Relaxed surfaces of MgMoO4 (P2/c)

Miller indices refer to the conventional cell with roughly a = 4.7 Å, b = 5.7 Å, c = 4.9 Å, beta = 90.1°. A slab's termination, or an adsorbate's site, needn't be the most stable one. Unless it was free, the lattice is the bulk crystal's, which may come from another functional.

A (010) slab with NH3 added as an adsorbate (3 H, 8 Mg, 8 Mo, 1 N and 32 O atoms), relaxed in r2SCAN+U with the first 16 atoms held:
52
Lattice="4.6878 4.8894 0 -4.6942 4.8894 0 0 0 24.581" pbc="T T F"
O 1.215 2.784 6.017
O -1.233 4.557 6.017
O 3.457 4.553 6.016
O 1.214 7.677 6.016
Mg -0.009 1.223 6.598
Mg -0.009 6.118 6.598
Mo -2.353 3.672 7.05
Mo 2.335 3.67 7.05
O -1.318 2.207 7.602
O -3.39 5.135 7.603
O 1.301 5.134 7.601
O -1.322 7.095 7.603
O 1.308 2.707 8.786
O -1.326 4.634 8.785
O 3.366 4.635 8.784
O 1.304 7.595 8.785
Mo -2.356 6.115 9.287
Mo 2.335 6.115 9.287
Mg -0.009 3.671 10.023
Mg -0.01 8.559 10.015
O -1.159 1.983 10.359
O -3.551 5.358 10.362
O 1.14 5.36 10.363
O -1.161 6.872 10.361
O 1.131 2.904 11.733
O -1.155 4.441 11.717
O 3.521 4.412 11.707
O 1.142 7.82 11.737
Mg -0.001 1.208 12.06
Mg -0.01 6.128 12.066
Mo -2.332 3.678 12.803
Mo 2.33 3.671 12.795
O -1.316 2.186 13.267
O -3.379 5.159 13.317
O 1.312 5.157 13.281
O -1.344 7.072 13.309
O 3.384 4.622 14.433
O 1.284 2.697 14.546
O -1.307 4.651 14.487
O 1.332 7.581 14.491
Mo -2.362 6.121 15.035
Mo 2.365 6.101 14.998
Mg -0.004 8.553 15.443
Mg -0.04 3.704 15.661
O -1.169 2.005 16.044
O -3.441 5.189 16.102
O 1.288 5.24 16.075
O -1.219 6.989 16.078
H -1.822 4.476 17.513
N -0.833 4.267 17.635
H -0.391 5.118 17.963
H -0.76 3.556 18.352

A (010) slab with NH3 added as an adsorbate (3 H, 8 Mg, 8 Mo, 1 N and 32 O atoms), relaxed in r2SCAN+U with the first 16 atoms held:
52
Lattice="4.6878 4.8894 0 -4.6942 4.8894 0 0 0 24.581" pbc="T T F"
O 1.215 2.784 6.017
O -1.233 4.557 6.017
O 3.457 4.553 6.016
O 1.214 7.677 6.016
Mg -0.009 1.223 6.598
Mg -0.009 6.118 6.598
Mo -2.353 3.672 7.05
Mo 2.335 3.67 7.05
O -1.318 2.207 7.602
O -3.39 5.135 7.603
O 1.301 5.134 7.601
O -1.322 7.095 7.603
O 1.308 2.707 8.786
O -1.326 4.634 8.785
O 3.366 4.635 8.784
O 1.304 7.595 8.785
Mo -2.356 6.115 9.287
Mo 2.335 6.115 9.286
Mg -0.009 3.671 10.021
Mg -0.01 8.558 10.015
O -1.159 1.982 10.359
O -3.552 5.359 10.361
O 1.139 5.362 10.362
O -1.162 6.871 10.362
O 1.127 2.905 11.732
O -1.157 4.44 11.713
O 3.519 4.412 11.703
O 1.139 7.823 11.738
Mg -0.002 1.209 12.056
Mg -0.012 6.129 12.065
Mo -2.328 3.675 12.802
Mo 2.33 3.671 12.792
O -1.319 2.182 13.265
O -3.386 5.159 13.316
O 1.306 5.156 13.279
O -1.348 7.073 13.309
O 3.369 4.613 14.432
O 1.271 2.687 14.545
O -1.32 4.639 14.48
O 1.324 7.575 14.486
Mo -2.383 6.108 15.029
Mo 2.349 6.094 14.998
Mg -0.022 8.536 15.433
Mg -0.055 3.696 15.662
O -1.178 1.993 16.04
O -3.457 5.176 16.098
O 1.27 5.237 16.075
O -1.231 6.972 16.072
H -1.873 4.364 17.533
N -0.863 4.286 17.625
H -0.512 5.209 17.85
H -0.673 3.662 18.399

A (010) slab (8 Mg, 8 Mo and 32 O atoms), relaxed in r2SCAN+U with the first 16 atoms held:
48
Lattice="4.6878 4.8894 0 -4.6942 4.8894 0 0 0 24.581" pbc="T T F"
O 1.215 2.784 6.017
O -1.233 4.557 6.017
O 3.457 4.553 6.016
O 1.214 7.677 6.016
Mg -0.009 1.223 6.598
Mg -0.009 6.118 6.598
Mo -2.353 3.672 7.05
Mo 2.335 3.67 7.05
O -1.318 2.207 7.602
O -3.39 5.135 7.603
O 1.301 5.134 7.601
O -1.322 7.095 7.603
O 1.308 2.707 8.786
O -1.326 4.634 8.785
O 3.366 4.635 8.784
O 1.304 7.595 8.785
Mo -2.357 6.115 9.287
Mo 2.335 6.115 9.287
Mg -0.009 3.67 10.018
Mg -0.012 8.559 10.017
O -1.158 1.981 10.361
O -3.551 5.36 10.362
O 1.14 5.359 10.362
O -1.161 6.87 10.361
O 1.141 2.916 11.72
O -1.16 4.426 11.719
O 3.531 4.426 11.719
O 1.138 7.805 11.719
Mg -0.008 1.226 12.063
Mg -0.011 6.115 12.063
Mo -2.355 3.671 12.794
Mo 2.336 3.672 12.794
O -1.324 2.191 13.296
O -3.384 5.152 13.296
O 1.307 5.152 13.296
O -1.327 7.08 13.296
O 1.304 2.692 14.479
O -1.319 4.653 14.478
O 3.373 4.654 14.478
O 1.3 7.581 14.478
Mo -2.353 6.117 15.031
Mo 2.338 6.118 15.031
Mg -0.007 3.674 15.483
Mg -0.01 8.563 15.483
O -1.23 2.114 16.064
O -3.475 5.234 16.065
O 1.217 5.234 16.065
O -1.233 7.003 16.064
